Relaxed structures: Pnma Co2Si(100) on R-3m BaNiF6(10-10)

2 cells of Co2Si(100) on 1 of BaNiF6(10-10), with [001] along [0001]; the film is strained by −1.0% and −1.0% in the plane and +0.9% along its normal. The learned potential PET-MAD placed the film on the substrate, for up to three pairs of terminations. DFT then relaxed up to 6 Å on each side of the interface, with the rest of the substrate held and the rest of the film rigid, and the same atoms of each slab alone.

The interface (9 Ba, 40 Co, 54 F, 9 Ni and 20 Si atoms), relaxed in r2SCAN+rVV10:
132
Lattice="6.913 0 0 0 7.2476 0 0 0 46.08" pbc="T T F"
F 4.551 0.002 6.909
F 6.704 1.224 7.599
F 6.718 6.045 7.593
Ni 5.646 0.003 8.295
Ba 2.163 0.003 8.481
F 4.587 1.271 9.015
F 0.101 3.626 9.047
F 4.596 5.967 9.004
F 2.233 2.408 9.66
F 2.23 4.847 9.661
F 6.691 0.001 9.767
Ni 1.189 3.625 10.431
Ba 4.68 3.625 10.477
F 0.163 2.381 11.178
F 0.164 4.865 11.183
F 2.381 7.245 11.177
F 2.292 3.623 11.844
F 4.504 1.238 11.871
F 4.507 6.014 11.869
Ni 3.453 0 12.599
Ba 6.901 0.001 12.583
F 2.397 1.238 13.313
F 4.701 3.624 13.26
F 2.397 6.009 13.313
F 4.516 0 14.028
F 6.82 2.386 13.975
F 6.82 4.862 13.975
Ba 2.304 3.624 14.69
Ni 5.761 3.624 14.69
F 0.093 0 15.353
F 4.701 2.386 15.405
F 4.701 4.862 15.405
F 2.212 1.238 16.068
F 6.82 3.624 16.12
F 2.212 6.009 16.068
Ni 1.152 0 16.782
Ba 4.609 0 16.782
F 2.397 3.624 17.445
F 0.093 1.238 17.497
F 0.093 6.009 17.497
F 2.212 0 18.212
F 4.516 2.386 18.16
F 4.516 4.862 18.16
Ba 0 3.624 18.875
Ni 3.456 3.624 18.875
F 4.701 0 19.537
F 2.397 2.386 19.59
F 2.397 4.862 19.59
F 6.82 1.238 20.252
F 4.516 3.624 20.304
F 6.82 6.009 20.252
Ni 5.767 0.005 20.963
Ba 2.332 7.245 20.982
F 4.719 1.244 21.726
F 0.042 3.558 21.753
F 4.731 6.019 21.752
F 2.173 4.823 22.328
F 6.876 0.03 22.364
F 2.167 2.348 22.5
Ba 4.554 3.617 23.026
Ni 1.132 3.644 23.16
F 2.47 7.156 23.733
F 0.046 4.901 23.859
F 0.055 2.474 24.013
F 2.224 3.742 24.553
Ba 0.158 0.04 24.846
F 4.662 1.302 24.786
F 4.776 5.996 25.191
Ni 3.543 0.054 25.405
F 2.362 1.38 25.994
F 2.391 6.044 26.123
F 5.973 1.71 27.049
Co 2.71 1.657 27.79
Co 2.744 5.349 27.805
Si 4.956 1.708 28.443
Co 0.432 1.704 28.529
Co 0.349 5.323 28.531
Si 5.018 5.325 28.464
Si 1.586 3.536 28.818
Si 1.532 7.116 28.989
Co 3.81 3.516 29.146
Co 3.799 7.139 29.137
Co 6.123 3.499 29.711
Co 6.107 7.161 29.721
Co 2.313 1.723 30.131
Co 2.348 5.306 30.143
Co 4.696 1.703 30.789
Co 4.703 5.326 30.783
Si 0.083 1.707 30.876
Si 0.078 5.326 30.855
Si 3.532 3.513 31.407
Si 3.528 7.141 31.398
Co 1.257 3.523 31.512
Co 1.256 7.131 31.505
Co 5.779 3.514 32.127
Co 5.777 7.137 32.127
Co 2.756 1.705 32.547
Co 2.763 5.328 32.55
Co 0.353 5.328 33.147
Co 0.354 1.701 33.153
Si 4.992 1.702 33.316
Si 4.992 5.326 33.316
Si 1.536 3.514 33.795
Si 1.536 7.138 33.795
Co 3.819 3.52 33.939
Co 3.819 7.144 33.939
Co 6.197 3.516 34.548
Co 6.197 7.14 34.548
Co 2.344 1.703 34.939
Co 2.344 5.327 34.939
Si 0.089 1.704 35.647
Co 4.713 1.702 35.602
Si 0.089 5.328 35.647
Co 4.713 5.326 35.602
Si 3.532 3.515 36.224
Si 3.532 7.139 36.224
Co 1.247 3.516 36.285
Co 1.247 7.14 36.285
Co 5.784 3.515 36.941
Co 5.784 7.138 36.941
Co 2.692 1.703 37.389
Co 2.692 5.327 37.389
Co 0.362 1.705 37.89
Co 0.362 5.329 37.89
Si 5.022 1.704 38.231
Si 5.022 5.328 38.231
Si 1.566 3.518 38.583
Co 3.817 3.516 38.619
Si 1.566 7.141 38.583
Co 3.817 7.139 38.619
Co 6.233 3.517 39.17
Co 6.233 7.14 39.17

The slab of R-3m BaNiF6(10-10) alone (9 Ba, 54 F and 9 Ni atoms), relaxed in r2SCAN+rVV10:
72
Lattice="6.913 0 0 0 7.2476 0 0 0 33.6" pbc="T T F"
F 4.551 0.002 6.93
F 6.704 1.224 7.619
F 6.718 6.045 7.614
Ni 5.646 0.003 8.315
Ba 2.163 0.003 8.501
F 4.587 1.271 9.035
F 4.596 5.967 9.024
F 0.101 3.626 9.068
F 2.233 2.408 9.68
F 2.23 4.847 9.682
F 6.691 0.001 9.787
Ni 1.189 3.625 10.451
Ba 4.68 3.625 10.498
F 0.163 2.381 11.199
F 0.164 4.865 11.204
F 2.381 7.245 11.198
F 4.504 1.238 11.891
F 2.292 3.623 11.865
F 4.507 6.014 11.89
Ni 3.453 0 12.619
Ba 6.901 0.001 12.603
F 2.397 1.238 13.333
F 4.701 3.624 13.281
F 2.397 6.009 13.333
F 4.516 0 14.048
F 6.82 2.386 13.996
F 6.82 4.862 13.996
Ba 2.304 3.624 14.711
Ni 5.761 3.624 14.711
F 0.093 0 15.373
F 4.701 2.386 15.426
F 4.701 4.862 15.426
F 2.212 1.238 16.088
F 6.82 3.624 16.14
F 2.212 6.009 16.088
Ni 1.152 0 16.803
Ba 4.609 0 16.803
F 0.093 1.238 17.518
F 2.397 3.624 17.465
F 0.093 6.009 17.518
F 2.212 0 18.233
F 4.516 2.386 18.18
F 4.516 4.862 18.18
Ba 0 3.624 18.895
Ni 3.456 3.624 18.895
F 4.701 0 19.558
F 2.397 2.386 19.61
F 2.397 4.862 19.61
F 6.82 1.238 20.273
F 4.516 3.624 20.325
F 6.82 6.009 20.273
Ni 5.764 0.003 20.981
Ba 2.312 7.246 21.013
F 4.71 1.24 21.688
F 0.009 3.578 21.733
F 4.713 6.018 21.708
F 2.142 4.827 22.334
F 6.825 0.015 22.408
F 2.141 2.359 22.427
Ni 1.118 3.624 23.137
Ba 4.545 3.623 23.106
F 2.512 7.174 23.773
F 0.079 4.872 23.863
F 0.079 2.426 23.951
F 4.633 1.225 24.464
F 2.207 3.681 24.508
F 4.633 5.947 24.576
Ba 0.133 0.001 25.091
Ni 3.563 7.242 25.233
F 2.498 1.243 25.867
F 2.491 6.068 25.987
F 4.654 0.057 26.619

The strained slab of Pnma Co2Si(100) alone (40 Co and 20 Si atoms), relaxed in r2SCAN+rVV10:
60
Lattice="6.913 0 0 0 7.2476 0 0 0 25.6" pbc="T T F"
Co 2.783 1.713 7.162
Co 2.783 5.337 7.163
Co 0.368 1.713 7.73
Si 5.017 1.713 7.716
Co 0.368 5.337 7.73
Si 5.017 5.336 7.716
Si 1.544 3.525 8.136
Si 1.544 7.148 8.136
Co 3.788 3.525 8.462
Co 3.788 7.148 8.462
Co 6.119 3.525 8.936
Co 6.119 7.148 8.936
Co 2.325 1.713 9.405
Co 2.325 5.337 9.405
Co 4.696 1.712 10.038
Co 4.696 5.336 10.038
Si 0.067 1.712 10.11
Si 0.067 5.336 10.11
Co 1.258 3.525 10.746
Si 3.541 3.525 10.7
Co 1.258 7.148 10.746
Si 3.541 7.149 10.7
Co 5.784 3.524 11.373
Co 5.784 7.147 11.373
Co 2.75 1.714 11.808
Co 2.75 5.338 11.808
Co 0.352 1.712 12.399
Co 0.352 5.336 12.399
Si 4.989 1.711 12.568
Si 4.989 5.335 12.568
Si 1.534 3.523 13.046
Si 1.534 7.147 13.046
Co 3.817 3.529 13.19
Co 3.817 7.153 13.19
Co 6.195 3.525 13.8
Co 6.195 7.149 13.8
Co 2.342 1.712 14.191
Co 2.342 5.336 14.191
Si 0.087 1.713 14.898
Co 4.711 1.712 14.854
Si 0.087 5.337 14.898
Co 4.711 5.335 14.854
Co 1.245 3.525 15.537
Si 3.53 3.524 15.476
Co 1.245 7.149 15.537
Si 3.53 7.148 15.476
Co 5.782 3.524 16.193
Co 5.782 7.147 16.193
Co 2.69 1.712 16.641
Co 2.69 5.336 16.641
Co 0.36 1.714 17.141
Co 0.36 5.338 17.141
Si 5.02 1.713 17.483
Si 5.02 5.337 17.483
Si 1.564 3.527 17.835
Si 1.564 7.151 17.835
Co 3.814 3.525 17.871
Co 3.814 7.149 17.871
Co 6.231 3.526 18.422
Co 6.231 7.149 18.422

The interface (9 Ba, 40 Co, 54 F, 9 Ni and 20 Si atoms), relaxed in r2SCAN+rVV10:
132
Lattice="6.913 0 0 0 7.2476 0 0 0 46.08" pbc="T T F"
F 4.551 0.002 6.88
F 6.704 1.224 7.569
F 6.718 6.045 7.564
Ni 5.646 0.003 8.265
Ba 2.163 0.003 8.451
F 4.587 1.271 8.985
F 0.101 3.626 9.018
F 4.596 5.967 8.975
F 2.233 2.408 9.631
F 2.23 4.847 9.632
F 6.691 0.001 9.737
Ni 1.189 3.625 10.401
Ba 4.68 3.625 10.448
F 0.163 2.381 11.149
F 2.381 7.245 11.148
F 0.164 4.865 11.154
F 4.504 1.238 11.841
F 2.292 3.623 11.815
F 4.507 6.014 11.84
Ni 3.453 0 12.569
Ba 6.901 0.001 12.553
F 4.701 3.624 13.231
F 2.397 1.238 13.283
F 2.397 6.009 13.283
F 6.82 2.386 13.946
F 6.82 4.862 13.946
F 4.516 0 13.998
Ba 2.304 3.624 14.661
Ni 5.761 3.624 14.661
F 0.093 0 15.323
F 4.701 2.386 15.376
F 4.701 4.862 15.376
F 2.212 1.238 16.038
F 2.212 6.009 16.038
F 6.82 3.624 16.091
Ni 1.152 0 16.753
Ba 4.609 0 16.753
F 2.397 3.624 17.416
F 0.093 1.238 17.468
F 0.093 6.009 17.468
F 4.516 2.386 18.13
F 4.516 4.862 18.13
F 2.212 0 18.183
Ba 0 3.624 18.845
Ni 3.456 3.624 18.845
F 4.701 0 19.508
F 2.397 2.386 19.56
F 2.397 4.862 19.56
F 6.82 1.238 20.223
F 6.82 6.009 20.223
F 4.516 3.624 20.275
Ba 2.324 0.018 20.884
Ni 5.77 7.243 20.947
F 4.727 1.234 21.73
F 4.685 5.999 21.666
F 6.882 3.626 21.796
F 2.162 2.442 22.287
F 6.904 7.181 22.35
F 2.008 4.971 22.639
Ba 4.48 3.709 22.912
Ni 1.054 3.514 23.205
F 2.748 0.213 23.761
F 0.044 2.147 23.882
F 6.814 4.58 24.126
F 5.004 6.658 24.375
F 2.187 3.427 24.562
Ba 0.535 6.948 24.853
Ni 3.832 0.461 25.146
F 2.529 1.329 26.099
F 2.556 5.671 26.223
F 5.106 1.053 26.48
F 5.382 5.076 26.614
Co 2.525 5.057 27.921
Co 2.468 1.417 27.978
Si 4.823 5.039 28.142
Si 4.753 1.366 28.174
Si 1.431 3.235 28.688
Si 1.453 6.842 28.746
Co 6.037 3.172 28.884
Co 6.078 6.86 28.958
Co 3.696 3.249 29.314
Co 3.714 6.829 29.334
Co 0.608 5.011 29.745
Co 0.612 1.423 29.759
Co 5.144 5.027 30.43
Si 2.842 1.41 30.475
Co 5.12 1.403 30.46
Si 2.851 5.026 30.506
Si 6.308 3.213 31.085
Co 1.684 6.837 31.144
Si 6.295 6.842 31.137
Co 1.688 3.219 31.162
Co 4.065 3.221 31.79
Co 4.057 6.834 31.803
Co 0.198 1.408 32.192
Co 0.197 5.024 32.188
Co 2.587 1.401 32.79
Co 2.586 5.026 32.807
Si 4.859 1.406 32.955
Si 4.861 5.027 32.954
Si 1.405 3.213 33.436
Si 1.405 6.836 33.436
Co 6.035 3.218 33.581
Co 6.035 6.842 33.581
Co 3.639 3.214 34.228
Co 3.639 6.838 34.228
Co 0.636 1.402 34.58
Co 0.636 5.026 34.58
Co 5.131 1.401 35.223
Co 5.131 5.024 35.223
Si 2.863 1.403 35.397
Si 2.863 5.027 35.397
Si 6.319 3.213 35.806
Si 6.319 6.837 35.806
Co 1.693 3.215 36.037
Co 1.693 6.838 36.037
Co 4.098 3.213 36.658
Co 4.098 6.837 36.658
Co 0.195 1.402 36.938
Co 0.195 5.026 36.938
Co 2.565 1.405 37.658
Co 2.565 5.029 37.658
Si 4.814 1.405 38.173
Co 6.09 3.216 38.151
Si 4.814 5.029 38.173
Co 6.09 6.839 38.151
Si 1.468 3.217 38.402
Si 1.468 6.841 38.402
Co 3.696 3.218 38.963
Co 3.696 6.841 38.963
Co 0.312 1.406 39.196
Co 0.312 5.029 39.196

The strained slab of Pnma Co2Si(100) alone (40 Co and 20 Si atoms), relaxed in r2SCAN+rVV10:
60
Lattice="6.913 0 0 0 7.2476 0 0 0 25.6" pbc="T T F"
Co 2.615 1.405 7.271
Co 2.615 5.029 7.271
Si 4.829 1.405 7.385
Si 4.83 5.029 7.385
Si 1.454 3.217 7.836
Si 1.454 6.841 7.836
Co 6.05 3.217 8.026
Co 6.05 6.841 8.026
Co 3.743 3.217 8.524
Co 3.743 6.841 8.524
Co 0.581 1.405 8.872
Co 0.581 5.029 8.872
Si 2.833 1.405 9.622
Co 5.144 1.405 9.631
Si 2.833 5.029 9.623
Co 5.144 5.029 9.631
Si 6.326 3.217 10.239
Si 6.326 6.841 10.239
Co 1.694 3.217 10.291
Co 1.694 6.841 10.291
Co 4.078 3.218 10.95
Co 4.078 6.841 10.95
Co 0.211 1.406 11.332
Co 0.211 5.03 11.332
Co 2.601 1.404 11.932
Co 2.601 5.028 11.933
Si 4.872 1.407 12.117
Si 4.872 5.031 12.117
Si 1.422 3.215 12.582
Si 1.422 6.838 12.582
Co 6.052 3.22 12.727
Co 6.052 6.844 12.727
Co 3.655 3.216 13.374
Co 3.655 6.84 13.374
Co 0.653 1.404 13.726
Co 0.653 5.028 13.726
Co 5.147 1.403 14.369
Co 5.147 5.027 14.369
Si 2.879 1.405 14.543
Si 2.879 5.029 14.543
Si 6.335 3.215 14.952
Si 6.335 6.839 14.952
Co 1.709 3.217 15.183
Co 1.709 6.84 15.183
Co 4.114 3.215 15.804
Co 4.114 6.839 15.804
Co 0.211 1.405 16.084
Co 0.211 5.028 16.084
Co 2.582 1.407 16.804
Co 2.582 5.031 16.804
Si 4.831 1.407 17.319
Co 6.106 3.218 17.297
Si 4.831 5.031 17.319
Co 6.106 6.841 17.297
Si 1.485 3.219 17.549
Si 1.485 6.843 17.549
Co 3.713 3.22 18.109
Co 3.713 6.843 18.109
Co 0.329 1.408 18.342
Co 0.329 5.032 18.342

The interface (9 Ba, 40 Co, 54 F, 9 Ni and 20 Si atoms), relaxed in r2SCAN+rVV10:
132
Lattice="6.913 0 0 0 7.2476 0 0 0 46.08" pbc="T T F"
F 4.551 0.002 6.816
F 6.704 1.224 7.505
F 6.718 6.045 7.5
Ni 5.646 0.003 8.201
Ba 2.163 0.003 8.387
F 4.587 1.271 8.921
F 4.596 5.967 8.91
F 0.101 3.626 8.954
F 2.233 2.408 9.566
F 2.23 4.847 9.568
F 6.691 0.001 9.673
Ni 1.189 3.625 10.337
Ba 4.68 3.625 10.384
F 0.163 2.381 11.085
F 0.164 4.865 11.09
F 2.381 7.245 11.084
F 4.504 1.238 11.777
F 2.292 3.623 11.75
F 4.507 6.014 11.776
Ni 3.453 0 12.505
Ba 6.901 0.001 12.489
F 2.397 1.238 13.219
F 4.701 3.624 13.167
F 2.397 6.009 13.219
F 4.516 0 13.934
F 6.82 2.386 13.882
F 6.82 4.862 13.882
Ba 2.304 3.624 14.597
Ni 5.761 3.624 14.597
F 0.093 0 15.259
F 4.701 2.386 15.311
F 4.701 4.862 15.311
F 2.212 1.238 15.974
F 6.82 3.624 16.026
F 2.212 6.009 15.974
Ni 1.152 0 16.689
Ba 4.609 0 16.689
F 0.093 1.238 17.404
F 2.397 3.624 17.351
F 0.093 6.009 17.404
F 2.212 0 18.119
F 4.516 2.386 18.066
F 4.516 4.862 18.066
Ba 0 3.624 18.781
Ni 3.456 3.624 18.781
F 4.701 0 19.444
F 2.397 2.386 19.496
F 2.397 4.862 19.496
F 6.82 1.238 20.158
F 4.516 3.624 20.211
F 6.82 6.009 20.158
Ba 2.325 0 20.868
Ni 5.767 0 20.869
F 4.716 1.231 21.623
F 4.716 6.017 21.625
F 0.059 3.621 21.674
F 6.875 0.001 22.283
F 2.177 2.367 22.339
F 2.178 4.875 22.333
Ba 4.561 3.624 22.947
Ni 1.148 3.623 23.086
F 0.077 2.407 23.87
F 0.077 4.842 23.865
F 2.407 7.241 23.884
F 2.235 3.626 24.479
F 4.582 1.362 24.564
F 4.59 5.877 24.576
Ba 0.014 0 24.805
Ni 3.532 7.246 25.292
F 2.345 1.29 26.25
F 2.351 5.958 26.25
F 4.899 0.011 26.616
Co 2.266 1.748 28.026
Co 2.27 5.5 28.026
Co 5.314 3.625 28.403
Co 5.271 7.245 28.408
Si 3.102 3.623 29.042
Co 0.857 0 29.117
Co 0.85 3.623 29.127
Si 3.11 0 29.174
Si 6.516 1.805 29.226
Si 6.518 5.441 29.23
Co 4.291 1.821 29.766
Co 4.291 5.425 29.768
Co 1.91 1.818 30.388
Co 1.91 5.428 30.388
Co 5.811 0 30.721
Co 5.801 3.623 30.708
Co 3.403 3.623 31.374
Co 3.408 7.247 31.426
Si 1.108 0 31.507
Si 1.107 3.623 31.517
Si 4.591 1.815 32.003
Si 4.591 5.431 32.005
Co 6.855 1.812 32.145
Co 6.854 5.436 32.145
Co 2.345 1.814 32.774
Co 2.344 5.429 32.774
Co 5.356 3.623 33.149
Co 5.356 7.247 33.155
Co 0.853 0.003 33.801
Co 0.853 3.627 33.801
Si 3.137 3.62 33.942
Si 3.137 7.244 33.942
Si 6.591 1.813 34.409
Si 6.591 5.437 34.409
Co 4.306 1.809 34.575
Co 4.306 5.433 34.575
Co 1.932 1.81 35.186
Co 1.932 5.434 35.186
Co 5.784 0 35.552
Co 5.784 3.623 35.552
Co 3.419 3.621 36.227
Co 3.419 7.245 36.227
Si 1.128 3.622 36.272
Si 1.128 7.246 36.272
Si 4.551 1.81 36.883
Co 6.864 1.811 36.881
Si 4.551 5.434 36.883
Co 6.864 5.435 36.881
Co 2.296 1.809 37.632
Co 2.296 5.433 37.632
Co 5.447 3.622 37.985
Co 5.447 7.245 37.985
Co 0.851 3.623 38.496
Co 0.851 7.247 38.496
Si 3.173 3.621 38.646
Si 3.173 7.245 38.646
Si 6.55 1.812 39.113
Si 6.55 5.436 39.113
Co 4.325 1.81 39.266
Co 4.325 5.434 39.266

The strained slab of Pnma Co2Si(100) alone (40 Co and 20 Si atoms), relaxed in r2SCAN+rVV10:
60
Lattice="6.913 0 0 0 7.2476 0 0 0 25.6" pbc="T T F"
Co 2.055 1.811 7.247
Co 2.054 5.436 7.247
Co 5.388 3.624 7.461
Co 5.388 7.246 7.461
Si 3.178 -0.001 8.025
Si 3.177 3.623 8.025
Si 6.538 1.811 8.189
Si 6.538 5.435 8.192
Co 0.893 0 8.343
Co 0.892 3.623 8.341
Co 4.285 1.811 8.787
Co 4.285 5.435 8.788
Co 1.921 1.812 9.512
Co 1.921 5.435 9.512
Co 5.798 0 9.785
Co 5.798 3.623 9.785
Co 3.402 3.623 10.423
Co 3.402 7.247 10.422
Si 1.112 0 10.649
Si 1.112 3.623 10.648
Si 4.593 1.811 11.032
Si 4.593 5.435 11.032
Co 6.846 1.812 11.24
Co 6.846 5.436 11.239
Co 2.363 1.81 11.857
Co 2.363 5.434 11.857
Co 5.334 3.623 12.222
Co 5.334 7.247 12.222
Co 0.842 0.003 12.89
Co 0.842 3.627 12.89
Si 3.126 3.62 13.031
Si 3.126 7.244 13.031
Si 6.579 1.813 13.498
Si 6.579 5.437 13.498
Co 4.294 1.809 13.664
Co 4.294 5.433 13.664
Co 1.92 1.81 14.275
Co 1.92 5.434 14.275
Co 5.773 0 14.641
Co 5.773 3.623 14.641
Co 3.408 3.621 15.316
Co 3.408 7.245 15.316
Si 1.117 3.622 15.361
Si 1.117 7.246 15.361
Si 4.54 1.81 15.971
Co 6.853 1.811 15.97
Si 4.54 5.434 15.971
Co 6.853 5.435 15.97
Co 2.284 1.809 16.721
Co 2.284 5.433 16.721
Co 5.436 3.622 17.074
Co 5.436 7.246 17.074
Co 0.84 3.623 17.585
Co 0.84 7.247 17.585
Si 3.162 3.621 17.735
Si 3.162 7.245 17.735
Si 6.538 1.812 18.202
Si 6.538 5.436 18.202
Co 4.314 1.81 18.355
Co 4.314 5.434 18.355
